Relaxed crystal structures

Mn3Ni (P-4m2), relaxed in r2SCAN:
{"group": "P-4m2", "cell": {"a": 3.631, "c": 3.955}, "sites": [["Mn", "1a", 0, 0, 0], ["Mn", "2g", 0, 0.5, 0.4782], ["Ni", "1b", 0.5, 0.5, 0]]}

Mn3Cu (Pm-3m), relaxed in r2SCAN:
{"group": "Pm-3m", "cell": {"a": 3.803}, "sites": [["Cu", "1a", 0, 0, 0], ["Mn", "3c", 0, 0.5, 0.5]]}

Mn3Ni (P4/mmm), relaxed in r2SCAN:
{"group": "P4/mmm", "cell": {"a": 2.949, "c": 6.217}, "sites": [["Mn", "1a", 0, 0, 0], ["Mn", "2h", 0.5, 0.5, 0.2654], ["Ni", "1b", 0, 0, 0.5]]}

Mn3Zn (P4/mmm), relaxed in r2SCAN:
{"group": "P4/mmm", "cell": {"a": 4.341, "c": 3.086}, "sites": [["Mn", "1a", 0, 0, 0], ["Mn", "2e", 0, 0.5, 0.5], ["Zn", "1c", 0.5, 0.5, 0]]}

Mn3Zn (P4/mmm), relaxed in r2SCAN:
{"group": "P4/mmm", "cell": {"a": 3.094, "c": 6.058}, "sites": [["Mn", "1a", 0, 0, 0], ["Mn", "2h", 0.5, 0.5, 0.2509], ["Zn", "1b", 0, 0, 0.5]]}

Mn3Cu (P4/nmm), relaxed in r2SCAN:
{"group": "P4/nmm", "origin": 2, "cell": {"a": 3.151, "c": 11.071}, "sites": [["Mn", "2c", 0.25, 0.25, 0.0622], ["Mn", "2c", 0.25, 0.25, 0.3036], ["Mn", "2c", 0.25, 0.25, 0.5676], ["Cu", "2c", 0.25, 0.25, 0.8165]]}

Mn3Co (P4/mmm), relaxed in r2SCAN:
{"group": "P4/mmm", "cell": {"a": 4.049, "c": 3.153}, "sites": [["Mn", "1a", 0, 0, 0], ["Mn", "2e", 0, 0.5, 0.5], ["Co", "1c", 0.5, 0.5, 0]]}

Mn3Ni (Pm-3m), relaxed in OFR2:
{"group": "Pm-3m", "cell": {"a": 3.525}, "sites": [["Ni", "1a", 0, 0, 0], ["Mn", "3c", 0, 0.5, 0.5]]}

Mn3Ni (P4/nmm), relaxed in r2SCAN:
{"group": "P4/nmm", "origin": 2, "cell": {"a": 2.989, "c": 12.079}, "sites": [["Mn", "2c", 0.25, 0.25, 0.0622], ["Mn", "2c", 0.25, 0.25, 0.2966], ["Mn", "2c", 0.25, 0.25, 0.5702], ["Ni", "2c", 0.25, 0.25, 0.8215]]}

Mn3Zn (Cmcm), relaxed in r2SCAN:
{"group": "Cmcm", "cell": {"a": 5.806, "b": 9.085, "c": 4.393}, "sites": [["Mn", "4c", 0, 0.1515, 0.25], ["Mn", "8g", 0.2487, 0.8968, 0.25], ["Zn", "4c", 0, 0.6506, 0.25]]}

Mn3Zn (P4/nmm), relaxed in r2SCAN:
{"group": "P4/nmm", "origin": 2, "cell": {"a": 3.093, "c": 12.124}, "sites": [["Mn", "2c", 0.25, 0.25, 0.0599], ["Mn", "2c", 0.25, 0.25, 0.3092], ["Mn", "2c", 0.25, 0.25, 0.5646], ["Zn", "2c", 0.25, 0.25, 0.8159]]}

Mn3Zn (Pmmn), relaxed in r2SCAN:
{"group": "Pmmn", "origin": 2, "cell": {"a": 5.783, "b": 4.412, "c": 4.534}, "sites": [["Zn", "2a", 0.25, 0.25, 0.6939], ["Mn", "2b", 0.25, 0.75, 0.3105], ["Mn", "4f", 0.0014, 0.25, 0.2024]]}
